Relaxed structures from a DFT study of TiBr3 adsorbed on Al-terminated γ-TiAl(110)

They can include metastable forms and reference structures, such as a clean host or a free molecule. Learned potentials proposed many of the starting structures, and made any amorphous part.

A slab (Al48Br3Ti37), relaxed in rev-vdW-DF2 with the first 48 atoms held:
88
Lattice="12.1905 0 0 -4.0635 11.2331 0 0 0 25" pbc="T T F"
Al 0 1.404 6
Al 4.064 1.404 6
Al 8.127 1.404 6
Al 0 4.212 6
Al 4.064 4.212 6
Al 8.127 4.212 6
Al 0 7.021 6
Al 4.064 7.021 6
Al 8.127 7.021 6
Al 0 9.829 6
Al 4.064 9.829 6
Al 8.127 9.829 6
Ti 2.032 0 7.404
Ti 6.095 0 7.404
Ti 10.159 0 7.404
Ti 2.032 2.808 7.404
Ti 6.095 2.808 7.404
Ti 10.159 2.808 7.404
Ti -2.032 5.617 7.404
Ti 2.032 5.617 7.404
Ti 6.095 5.617 7.404
Ti -2.032 8.425 7.404
Ti 2.032 8.425 7.404
Ti 6.095 8.425 7.404
Al 0 1.404 8.808
Al 4.064 1.404 8.808
Al 8.127 1.404 8.808
Al 0 4.212 8.808
Al 4.064 4.212 8.808
Al 8.127 4.212 8.808
Al 0 7.021 8.808
Al 4.064 7.021 8.808
Al 8.127 7.021 8.808
Al 0 9.829 8.808
Al 4.064 9.829 8.808
Al 8.127 9.829 8.808
Ti 2.032 0 10.212
Ti 6.095 0 10.212
Ti 10.159 0 10.212
Ti 2.032 2.808 10.212
Ti 6.095 2.808 10.212
Ti 10.159 2.808 10.212
Ti -2.032 5.617 10.212
Ti 2.032 5.617 10.212
Ti 6.095 5.617 10.212
Ti -2.032 8.425 10.212
Ti 2.032 8.425 10.212
Ti 6.095 8.425 10.212
Al 0 1.416 11.636
Al 4.06 1.396 11.63
Al 8.129 1.406 11.628
Al -0.001 4.224 11.646
Al 4.07 4.198 11.619
Al 8.125 4.217 11.637
Al -0.007 7.011 11.645
Al 4.074 7.036 11.618
Al 8.123 7.012 11.631
Al -0.007 9.814 11.634
Al 4.068 9.837 11.632
Al 8.129 9.832 11.625
Ti 10.169 0.026 13.04
Ti 2.039 2.82 13.047
Ti 6.097 2.801 13.042
Ti 2.127 5.618 13.02
Ti 6.053 5.616 13.021
Ti 2.049 8.414 13.04
Ti 6.109 8.436 13.043
Ti -2.029 11.217 13.038
Ti 2.02 11.222 13.039
Ti 10.167 2.843 13.089
Ti -2.037 8.389 13.066
Ti 10.107 5.603 13.168
Al 8.107 1.383 14.335
Al 8.11 9.852 14.34
Al 0.016 1.414 14.36
Al 4.061 1.398 14.36
Al 4.078 4.2 14.382
Al 0.064 7.013 14.354
Al 4.089 7.034 14.374
Al 8.028 7.039 14.431
Al 0.001 9.812 14.364
Al 4.075 9.834 14.352
Al 0.104 4.23 14.46
Al 8.008 4.194 14.478
Ti 10.097 5.59 15.853
Br 8.977 7.521 16.935
Br 8.514 3.894 16.959
Br -0.06 4.597 17.018

A slab (Al48Br3Ti37), relaxed in rev-vdW-DF2 with the first 48 atoms held:
88
Lattice="12.1905 0 0 -4.0635 11.2331 0 0 0 25" pbc="T T F"
Al 0 1.404 6
Al 4.064 1.404 6
Al 8.127 1.404 6
Al 0 4.212 6
Al 4.064 4.212 6
Al 8.127 4.212 6
Al 0 7.021 6
Al 4.064 7.021 6
Al 8.127 7.021 6
Al 0 9.829 6
Al 4.064 9.829 6
Al 8.127 9.829 6
Ti 2.032 0 7.404
Ti 6.095 0 7.404
Ti 10.159 0 7.404
Ti 2.032 2.808 7.404
Ti 6.095 2.808 7.404
Ti 10.159 2.808 7.404
Ti -2.032 5.617 7.404
Ti 2.032 5.617 7.404
Ti 6.095 5.617 7.404
Ti -2.032 8.425 7.404
Ti 2.032 8.425 7.404
Ti 6.095 8.425 7.404
Al 0 1.404 8.808
Al 4.064 1.404 8.808
Al 8.127 1.404 8.808
Al 0 4.212 8.808
Al 4.064 4.212 8.808
Al 8.127 4.212 8.808
Al 0 7.021 8.808
Al 4.064 7.021 8.808
Al 8.127 7.021 8.808
Al 0 9.829 8.808
Al 4.064 9.829 8.808
Al 8.127 9.829 8.808
Ti 2.032 0 10.212
Ti 6.095 0 10.212
Ti 10.159 0 10.212
Ti 2.032 2.808 10.212
Ti 6.095 2.808 10.212
Ti 10.159 2.808 10.212
Ti -2.032 5.617 10.212
Ti 2.032 5.617 10.212
Ti 6.095 5.617 10.212
Ti -2.032 8.425 10.212
Ti 2.032 8.425 10.212
Ti 6.095 8.425 10.212
Al 0 1.416 11.636
Al 4.06 1.396 11.63
Al 8.129 1.406 11.628
Al -0.002 4.225 11.646
Al 4.07 4.198 11.619
Al 8.125 4.217 11.636
Al -0.007 7.011 11.646
Al 4.075 7.035 11.618
Al 8.123 7.013 11.631
Al -0.007 9.813 11.635
Al 4.068 9.837 11.632
Al 8.129 9.832 11.625
Ti 10.169 0.027 13.04
Ti 2.039 2.821 13.048
Ti 6.098 2.8 13.041
Ti 2.129 5.618 13.022
Ti 6.054 5.616 13.02
Ti 2.05 8.414 13.041
Ti 6.109 8.437 13.042
Ti -2.029 11.218 13.038
Ti 2.019 11.221 13.038
Ti 10.165 2.844 13.088
Ti -2.038 8.389 13.067
Ti 10.104 5.603 13.167
Al 8.107 1.383 14.335
Al 8.109 9.853 14.339
Al 0.015 1.415 14.36
Al 4.062 1.398 14.359
Al 4.079 4.2 14.382
Al 0.063 7.012 14.354
Al 4.09 7.034 14.374
Al 8.028 7.041 14.432
Al 0.001 9.811 14.364
Al 4.075 9.834 14.351
Al 0.102 4.232 14.458
Al 8.009 4.194 14.477
Ti 10.095 5.594 15.852
Br 8.963 7.519 16.939
Br 8.513 3.898 16.961
Br -0.066 4.598 17.02

A slab (Al48Br3Ti37, net moment 0.2 μB), relaxed in rev-vdW-DF2 with the first 48 atoms held:
88
Lattice="12.1905 0 0 -4.0635 11.2331 0 0 0 25" pbc="T T F"
Al 0 1.404 6
Al 4.064 1.404 6
Al 8.127 1.404 6
Al 0 4.212 6
Al 4.064 4.212 6
Al 8.127 4.212 6
Al 0 7.021 6
Al 4.064 7.021 6
Al 8.127 7.021 6
Al 0 9.829 6
Al 4.064 9.829 6
Al 8.127 9.829 6
Ti 2.032 0 7.404
Ti 6.095 0 7.404
Ti 10.159 0 7.404
Ti 2.032 2.808 7.404
Ti 6.095 2.808 7.404
Ti 10.159 2.808 7.404
Ti -2.032 5.617 7.404
Ti 2.032 5.617 7.404
Ti 6.095 5.617 7.404
Ti -2.032 8.425 7.404
Ti 2.032 8.425 7.404
Ti 6.095 8.425 7.404
Al 0 1.404 8.808
Al 4.064 1.404 8.808
Al 8.127 1.404 8.808
Al 0 4.212 8.808
Al 4.064 4.212 8.808
Al 8.127 4.212 8.808
Al 0 7.021 8.808
Al 4.064 7.021 8.808
Al 8.127 7.021 8.808
Al 0 9.829 8.808
Al 4.064 9.829 8.808
Al 8.127 9.829 8.808
Ti 2.032 0 10.212
Ti 6.095 0 10.212
Ti 10.159 0 10.212
Ti 2.032 2.808 10.212
Ti 6.095 2.808 10.212
Ti 10.159 2.808 10.212
Ti -2.032 5.617 10.212
Ti 2.032 5.617 10.212
Ti 6.095 5.617 10.212
Ti -2.032 8.425 10.212
Ti 2.032 8.425 10.212
Ti 6.095 8.425 10.212
Al -0.003 1.402 11.628
Al 4.066 1.411 11.631
Al 8.127 1.392 11.635
Al -0.004 4.205 11.633
Al 4.07 4.226 11.633
Al 8.125 4.21 11.625
Al -0.01 7.005 11.619
Al 4.07 7.031 11.646
Al 8.131 7.029 11.632
Al -0.006 9.843 11.619
Al 4.065 9.817 11.646
Al 8.129 9.824 11.638
Ti 2.026 0.006 13.043
Ti 2.044 2.818 13.039
Ti 6.093 2.822 13.037
Ti 10.149 2.783 13.041
Ti 2.019 5.627 13.041
Ti 10.144 5.606 13.044
Ti -1.989 8.424 13.022
Ti 1.937 8.424 13.021
Ti 2.027 11.221 13.048
Ti 6.099 5.652 13.064
Ti 6.089 11.198 13.088
Ti 6.147 8.438 13.164
Al 0.019 1.425 14.337
Al 8.143 4.19 14.339
Al 4.066 1.409 14.359
Al 8.112 1.395 14.359
Al -0.011 4.208 14.352
Al 4.063 4.227 14.364
Al -0.023 7.006 14.375
Al 4.002 7.03 14.362
Al 8.226 7.001 14.432
Al -0.014 9.841 14.382
Al 3.958 9.812 14.463
Al 8.243 9.845 14.488
Ti 6.153 8.444 15.853
Br 7.291 6.516 16.934
Br 4.137 9.49 17.017
Br 7.748 10.143 16.968
